Relaxed structures: F-43m BN(110) on Fddd BaAu2P4(001)

6 cells of BN(110) on 2 of BaAu2P4(001), with [1-1-1] along [100]; the film is strained by +4.2% and +0.6% in the plane and −0.3% along its normal. The learned potential PET-MAD placed the film on the substrate, for up to three pairs of terminations. DFT then relaxed up to 6 Å on each side of the interface, with the rest of the substrate held and the rest of the film rigid, and the same atoms of each slab alone.

The interface (20 Au, 66 B, 10 Ba, 66 N and 40 P atoms), relaxed in r2SCAN+rVV10:
202
Lattice="-3.8524 5.2573 0 -7.1747 -5.2573 0 0 0 53.76" pbc="T T F"
Au -11.014 -0.011 6.704
Au -5.5 -0.011 6.704
P -7.302 -2.954 6.908
P -5.344 -2.332 6.886
P -5.641 2.303 6.908
P -3.683 2.925 6.886
Ba -8.258 -0.003 8.498
Ba -2.744 -0.003 8.498
P -6.936 -3.549 10.251
P -5.746 -1.706 10.252
P -5.275 1.708 10.251
P -4.085 3.551 10.252
Au -9.098 -2.628 10.401
Au -7.436 2.629 10.401
Au -8.27 0 12.107
Au -2.757 0 12.107
P -6.584 -4.333 12.288
P -6.104 -0.924 12.288
P -4.923 0.924 12.288
P -4.443 4.333 12.288
Ba -3.587 -2.629 13.999
Ba -1.926 2.629 13.999
P -6.573 -0.285 15.711
P -1.059 -0.285 15.711
P -9.968 0.285 15.711
P -4.454 0.285 15.711
Au -6.344 -2.629 15.891
Au -4.683 2.629 15.891
Au -3.587 -2.629 17.573
Au -1.926 2.629 17.573
P -9.329 -0.285 17.754
P -3.816 -0.285 17.754
P -7.211 0.285 17.754
P -1.698 0.285 17.754
Ba -6.344 -2.629 19.465
Ba -4.683 2.629 19.465
P -8.861 -0.924 21.176
P -3.348 -0.924 21.176
P -7.679 0.924 21.176
P -2.166 0.924 21.176
Au -5.514 0 21.357
Au 0 0 21.357
Au -6.344 -2.629 23.039
Au -4.683 2.629 23.039
P -8.51 -1.705 23.219
P -2.996 -1.705 23.219
P -8.031 1.704 23.219
P -2.517 1.704 23.219
Ba -5.514 0 24.931
Ba 0 0 24.931
P -4.647 -2.914 26.642
P -8.042 -2.344 26.642
P -2.985 2.344 26.642
P -6.381 2.914 26.642
Au -8.27 0 26.823
Au -2.757 0 26.823
Au -5.382 -0.015 28.528
P -5.375 -2.346 28.643
P -5.568 2.304 28.63
P -7.477 -2.883 28.702
Au -0.164 0.03 28.688
P -3.506 2.978 28.688
Ba -8.192 0.105 30.183
P -6.1 2.941 30.743
Au -4.597 -1.934 31.024
P -1.036 -0.573 31.178
Ba -3.646 1.061 31.661
Au -10.098 -1.178 32.405
P -6.23 -1.121 32.51
P -7.965 -2.395 32.647
N -4.472 -2.456 34.431
B -5.33 -1.152 34.367
N -4.566 0.231 34.407
N -4.702 2.822 34.427
N -8.205 -2.458 34.453
B -9.038 -1.074 34.458
N -8.274 0.208 34.454
N -0.957 0.191 34.457
B -1.573 -1.142 34.64
B -8.943 1.507 34.622
B -5.316 1.49 34.643
B -1.659 1.44 34.701
B -7.104 -5.066 35.643
N -6.258 -3.755 35.637
B -3.54 -2.45 35.618
N -10.04 -1.125 35.647
N -6.343 -1.132 35.637
N -2.685 -1.137 35.646
B -7.288 0.17 35.623
B -3.639 0.177 35.628
B -3.711 2.828 35.644
B -7.162 -2.432 35.657
N -6.43 1.485 35.652
N -2.773 1.5 35.664
N -8.125 -2.45 36.937
B -9.091 -1.117 36.942
B -5.419 -1.138 36.928
N -4.54 0.172 36.948
B -5.311 -3.758 36.96
N -4.446 -2.454 36.954
B -1.739 -1.127 36.965
N -8.213 0.18 36.954
N -0.86 0.184 36.956
B -5.5 1.49 36.96
B -1.817 1.5 36.978
N -4.629 2.811 36.954
B -7.124 -5.074 38.214
N -6.247 -3.764 38.213
B -7.213 -2.445 38.214
B -3.537 -2.445 38.214
N -10.011 -1.135 38.213
N -6.335 -1.135 38.213
N -2.659 -1.135 38.213
B -7.301 0.183 38.214
B -3.625 0.183 38.214
N -6.423 1.493 38.213
N -2.748 1.493 38.213
B -3.714 2.812 38.214
B -5.331 -3.76 39.487
N -8.129 -2.45 39.486
N -4.453 -2.45 39.486
B -9.095 -1.131 39.487
B -5.419 -1.131 39.487
B -1.743 -1.131 39.487
N -8.217 0.179 39.486
N -4.541 0.179 39.486
N -0.866 0.179 39.486
B -5.507 1.498 39.487
B -1.832 1.498 39.487
N -4.63 2.808 39.486
B -7.124 -5.074 40.76
N -6.247 -3.764 40.76
B -7.213 -2.445 40.76
B -3.537 -2.445 40.76
N -10.011 -1.135 40.76
N -6.335 -1.135 40.76
N -2.659 -1.135 40.76
B -7.301 0.183 40.76
B -3.625 0.183 40.76
N -6.423 1.493 40.76
N -2.748 1.493 40.76
B -3.714 2.812 40.76
B -5.331 -3.76 42.033
N -8.129 -2.45 42.033
N -4.453 -2.45 42.033
B -9.095 -1.131 42.033
B -5.419 -1.131 42.033
B -1.743 -1.131 42.033
N -8.217 0.179 42.033
N -4.541 0.179 42.033
N -0.866 0.179 42.033
B -5.507 1.498 42.033
B -1.832 1.498 42.033
N -4.63 2.808 42.033
B -7.124 -5.074 43.306
N -6.247 -3.764 43.306
B -7.213 -2.445 43.306
B -3.537 -2.445 43.306
N -10.011 -1.135 43.306
N -6.335 -1.135 43.306
N -2.659 -1.135 43.306
B -7.301 0.183 43.306
B -3.625 0.183 43.306
N -6.423 1.493 43.306
N -2.748 1.493 43.306
B -3.714 2.812 43.306
B -5.326 -3.76 44.553
N -8.127 -2.449 44.567
N -4.452 -2.449 44.567
B -9.09 -1.132 44.553
B -5.414 -1.132 44.553
B -1.739 -1.132 44.553
N -8.216 0.18 44.567
N -4.54 0.18 44.567
N -0.864 0.18 44.567
B -5.503 1.497 44.553
B -1.827 1.497 44.553
N -4.628 2.808 44.567
B -7.12 -5.073 45.895
N -6.273 -3.76 45.88
B -7.208 -2.444 45.895
B -3.533 -2.444 45.895
N -10.037 -1.132 45.88
N -6.361 -1.132 45.88
N -2.686 -1.132 45.88
B -7.297 0.184 45.895
B -3.621 0.184 45.895
N -6.45 1.497 45.88
N -2.774 1.497 45.88
B -3.709 2.813 45.895
B -5.135 -3.76 46.877
B -8.899 -1.131 46.877
B -5.223 -1.131 46.877
B -1.547 -1.131 46.877
B -5.311 1.497 46.877
B -1.636 1.497 46.877
N -8.206 -2.433 47.086
N -4.53 -2.433 47.086
N -8.294 0.195 47.086
N -4.619 0.195 47.086
N -0.943 0.195 47.086
N -4.707 2.824 47.086

The strained slab of F-43m BN(110) alone (66 B and 66 N atoms), relaxed in r2SCAN+rVV10:
132
Lattice="-3.8524 5.2573 0 -7.1747 -5.2573 0 0 0 25.92" pbc="T T F"
N -8.2 -2.396 6.631
N -4.523 -2.397 6.634
N -8.285 0.231 6.631
N -4.612 0.232 6.628
N -0.937 0.23 6.634
N -4.699 2.86 6.628
B -5.133 -3.724 6.834
B -8.898 -1.093 6.833
B -5.222 -1.094 6.831
B -1.547 -1.096 6.833
B -5.311 1.535 6.829
B -1.634 1.535 6.832
B -7.109 -5.034 7.819
N -6.262 -3.723 7.844
B -7.2 -2.408 7.818
B -3.523 -2.406 7.82
N -10.029 -1.095 7.841
N -6.352 -1.097 7.84
N -2.677 -1.094 7.843
B -7.284 0.222 7.817
B -3.613 0.222 7.815
N -6.44 1.535 7.838
N -2.763 1.532 7.842
B -3.699 2.849 7.815
B -5.314 -3.722 9.166
N -8.12 -2.413 9.154
N -4.446 -2.409 9.154
B -9.081 -1.093 9.164
B -5.406 -1.089 9.164
B -1.728 -1.097 9.166
N -8.206 0.214 9.152
N -4.53 0.218 9.152
N -0.857 0.213 9.153
B -5.495 1.536 9.163
B -1.816 1.535 9.166
N -4.617 2.841 9.152
B -7.122 -5.037 10.416
N -6.244 -3.727 10.416
B -7.21 -2.409 10.416
B -3.534 -2.409 10.416
N -10.008 -1.099 10.416
N -6.332 -1.099 10.416
N -2.657 -1.099 10.416
B -7.298 0.22 10.416
B -3.623 0.22 10.416
N -6.421 1.53 10.416
N -2.745 1.53 10.416
B -3.711 2.849 10.416
B -5.328 -3.723 11.69
N -8.126 -2.413 11.689
N -4.45 -2.413 11.689
B -9.092 -1.094 11.69
B -5.416 -1.094 11.69
B -1.741 -1.094 11.69
N -8.214 0.216 11.689
N -4.539 0.216 11.689
N -0.863 0.216 11.689
B -5.505 1.534 11.69
B -1.829 1.534 11.69
N -4.627 2.844 11.689
B -7.122 -5.037 12.963
N -6.244 -3.727 12.963
B -7.21 -2.409 12.963
B -3.534 -2.409 12.963
N -10.008 -1.099 12.963
N -6.332 -1.099 12.963
N -2.657 -1.099 12.963
B -7.298 0.22 12.963
B -3.623 0.22 12.963
N -6.421 1.53 12.963
N -2.745 1.53 12.963
B -3.711 2.849 12.963
B -5.328 -3.723 14.236
N -8.126 -2.413 14.236
N -4.45 -2.413 14.236
B -9.092 -1.094 14.236
B -5.416 -1.094 14.236
B -1.741 -1.094 14.236
N -8.214 0.216 14.236
N -4.539 0.216 14.236
N -0.863 0.216 14.236
B -5.505 1.534 14.236
B -1.829 1.534 14.236
N -4.627 2.844 14.236
B -7.122 -5.037 15.509
N -6.244 -3.727 15.509
B -7.21 -2.409 15.509
B -3.534 -2.409 15.509
N -10.008 -1.099 15.509
N -6.332 -1.099 15.509
N -2.657 -1.099 15.509
B -7.298 0.22 15.509
B -3.623 0.22 15.509
N -6.421 1.53 15.509
N -2.745 1.53 15.509
B -3.711 2.849 15.509
B -5.323 -3.724 16.756
N -8.124 -2.412 16.77
N -4.449 -2.412 16.77
B -9.087 -1.095 16.756
B -5.412 -1.095 16.756
B -1.736 -1.095 16.756
N -8.213 0.216 16.77
N -4.537 0.216 16.77
N -0.861 0.216 16.77
B -5.5 1.534 16.756
B -1.824 1.534 16.756
N -4.625 2.845 16.77
B -7.117 -5.036 18.098
N -6.27 -3.724 18.083
B -7.206 -2.408 18.098
B -3.53 -2.408 18.098
N -10.034 -1.095 18.083
N -6.359 -1.095 18.083
N -2.683 -1.095 18.083
B -7.294 0.221 18.098
B -3.618 0.221 18.098
N -6.447 1.533 18.083
N -2.771 1.533 18.083
B -3.707 2.85 18.098
B -5.132 -3.723 19.08
B -8.896 -1.095 19.08
B -5.22 -1.095 19.08
B -1.545 -1.095 19.08
B -5.309 1.534 19.08
B -1.633 1.534 19.08
N -8.204 -2.397 19.289
N -4.528 -2.397 19.289
N -8.292 0.232 19.289
N -4.616 0.232 19.289
N -0.941 0.232 19.289
N -4.705 2.861 19.289
